ScCr3VTe8 (R-3m)

ScCr3VTe8 was modelled from InCr3VTe8 (R3m; itself a constructed crystal) by replacing In by Sc.

PBEsol: plane-wave DFT (our DFT code), gave the structure
HSE06: hybrid DFT (our DFT code), relaxed for itself
PET-OMat-S: machine-learned potential, relaxed for itself

Computing times, on virtual CPUs of a shared AMD EPYC server
Method | k-points | One run
PBEsol (our DFT code) | 5×5×5 | 2.8 min on 1 CPU
r2SCAN (our DFT code) | 5×5×5 | 76 s on 2 CPUs
HSE06 (our DFT code) | 5×5×5 | 1.8 min on 16 CPUs
PET-OMat-S | n/a | under 1 s on 1 CPU
PBEsol+DMFT (w2dynamics) | 6×6×6 | not given
One run is the wall time to compute the 13-atom cell from scratch, at fixed geometry with those k-points, plus any analysis of its bands, orbitals and charges, which differs between methods. DMFT's k-points and times are for primitive cells, which can have fewer atoms, and one run covers its bands and all the iterations of its loop.

An atom moved by 2.1 Å as the cell relaxed, so its bonds may not be those that it was built with. HSE06 tends to make a metal's bands too wide and its moments too large, so a GGA is often nearer to measurement. Bulk ScCr3VTe8 was computed with parallel spins. At its relaxed geometry under PBEsol, the lower of two antiparallel starts ends about 30 meV per magnetic atom higher, and no other order was tried.

Property | PBEsol | HSE06 | PET-OMat-S
Formation energy (eV/atom) | −0.330 | −0.697 | −0.394
Spin moment per atom (μB) | 0.80 | 0.82 | n/a
Volume per atom (Å³) | 25.67 | 27.74 | 27.45
Bulk modulus (GPa) | 43 | n/a | 39

It has no band gap in PBEsol, and the states at the Fermi level are mainly Te p and V d. It has none in HSE06 either. GAM in the program VASP disagrees on the volume per atom, giving 30.02 Å³. Dynamical mean-field theory (PBEsol+DMFT in w2dynamics; U = 4.5 eV and J = 0.7 eV on Cr d; U = 4.9 eV and J = 0.64 eV on V d; a static U of 2 eV on Te p) describes the paramagnet at 600 K. Such results depend on U and J, and some true Mott insulators stay metals. The paramagnet is a metal whose carriers scatter off the localised d electrons of Cr, so no mass enhancement is given. It has unscreened d moments of up to 3.2 μB.

At 0 K, PBEsol finds no imaginary vibration at the zone centre.

The crystal is trigonal (R-3m). Its primitive cell in POSCAR format:
ScCr3VTe8
1.0
-3.8318 2.2123 6.5619
0 -4.4246 6.5619
3.8318 2.2123 6.5619
V Cr Sc Te
1 3 1 8
Direct
0.6073 0.6073 0.6073
0.6074 0.1073 0.6074
0.6074 0.6074 0.1073
0.1073 0.6074 0.6074
0.1074 0.1074 0.1074
0.3629 0.3629 0.3629
0.8519 0.8519 0.8519
0.851 0.3703 0.851
0.851 0.851 0.3703
0.3703 0.851 0.851
0.3637 0.8444 0.3637
0.3637 0.3637 0.8444
0.8444 0.3637 0.3637